Relaxed point defects in CdS (F-43m)

Each is one defect in a periodic cell, named by the atoms that it adds and removes. Nearby atoms may have rearranged, and its site needn't be the most stable one. Unless it was free, the lattice is the bulk crystal's, which may come from another functional.

One interstitial Ga atom (Cd27GaS27, charge +3), relaxed in HSE06:
55
Lattice="-8.8172 0 8.8172 0 8.8172 8.8172 -8.8172 8.8172 0" pbc="T T T"
Cd -0.075 0.11 0.076
Cd -2.811 2.846 0.051
Cd -5.871 5.847 0.262
Cd -2.712 0.174 2.717
Cd -0.049 2.844 2.816
Cd -5.847 2.93 2.945
Cd -2.941 5.848 2.941
Cd -8.769 5.851 2.942
Cd -5.856 8.762 2.939
S -4.38 4.37 4.386
S -7.314 7.302 4.387
S -10.232 10.27 4.416
Cd -8.762 2.947 5.845
Cd -5.845 5.847 5.849
Cd -8.765 8.753 5.848
Cd -5.862 0.238 5.862
Cd -2.941 2.929 5.852
Cd -0.263 5.849 5.867
Cd -11.468 5.858 5.854
Cd -2.94 8.766 5.854
Cd -5.866 11.442 5.86
S -7.312 4.378 7.315
S -4.381 7.305 7.317
S -10.233 7.346 7.362
S -7.362 10.209 7.366
S -13.167 10.275 7.36
S -10.296 13.147 7.364
Cd -5.844 2.947 8.766
Cd -8.752 5.855 8.759
Cd -2.939 5.853 8.771
Cd -11.72 8.802 8.811
Cd -5.842 8.758 8.765
Cd -8.811 11.707 8.811
S -7.354 7.352 10.236
S -4.408 10.272 10.238
S -13.169 13.167 10.245
S -10.238 16.102 10.243
S -10.253 4.419 10.259
S -13.169 7.34 10.292
S -16.095 10.263 10.267
S -10.271 10.25 10.269
S -7.36 13.144 10.301
Cd -5.849 5.864 11.473
Cd -8.812 8.806 11.716
Cd -11.724 11.718 11.722
S -10.29 7.345 13.168
S -13.173 10.223 13.172
S -7.357 10.275 13.168
S -10.241 13.164 13.172
S -16.015 13.311 13.347
S -13.353 15.977 13.361
Ga -14.681 14.66 14.685
S -13.346 13.309 16.017
S -16.023 15.986 16.025
S -10.264 10.263 16.097

One interstitial Ga atom (Cd27GaS27, charge +1), relaxed in HSE06:
55
Lattice="-8.8172 0 8.8172 0 8.8172 8.8172 -8.8172 8.8172 0" pbc="T T T"
Cd -2.953 2.957 0.02
Cd -5.911 5.915 0.03
Cd -2.936 0.038 2.941
Cd -8.819 5.914 2.933
Cd -5.904 8.841 2.948
Cd -5.886 2.967 2.963
Cd -0.016 2.954 2.956
Cd -2.96 5.896 2.964
S -4.425 4.424 4.431
S -7.355 7.356 4.419
S -10.302 10.306 4.428
Cd -8.849 8.818 5.84
Cd -5.902 0.038 5.904
Cd -8.83 2.957 5.887
Cd -2.96 2.966 5.889
Cd -5.895 5.899 5.895
Cd -0.024 5.915 5.913
Cd -2.949 8.842 5.9
Cd -11.661 6.035 6
Cd -6.075 11.631 6.076
S -7.355 4.409 7.356
S -10.236 7.398 7.433
S -4.416 7.356 7.356
S -13.237 10.302 7.36
S -10.3 13.235 7.358
S -7.448 10.185 7.459
Cd -8.832 0.039 8.827
Cd -5.892 2.953 8.825
Cd -8.831 5.822 8.838
Cd -2.932 5.912 8.815
Cd -11.829 8.816 8.822
Cd -8.831 11.821 8.835
Cd -5.832 8.815 8.855
S -7.422 7.395 10.245
S -10.211 10.188 10.219
S -10.31 4.412 10.317
S -13.248 7.355 10.316
S -16.175 10.31 10.305
S -4.422 10.306 10.309
S -13.215 13.23 10.3
S -7.356 13.236 10.308
S -10.296 16.186 10.297
Cd -11.6 11.635 11.593
Cd -5.992 6.026 11.664
Cd -8.815 8.815 11.832
S -13.244 10.327 13.244
S -7.356 10.304 13.241
S -10.305 13.234 13.216
S -13.235 16.195 13.241
S -10.309 7.354 13.253
S -16.173 13.229 13.268
Ga -13.241 13.157 13.252
S -10.306 10.314 16.174
S -13.262 13.232 16.178
S -16.178 16.187 16.184
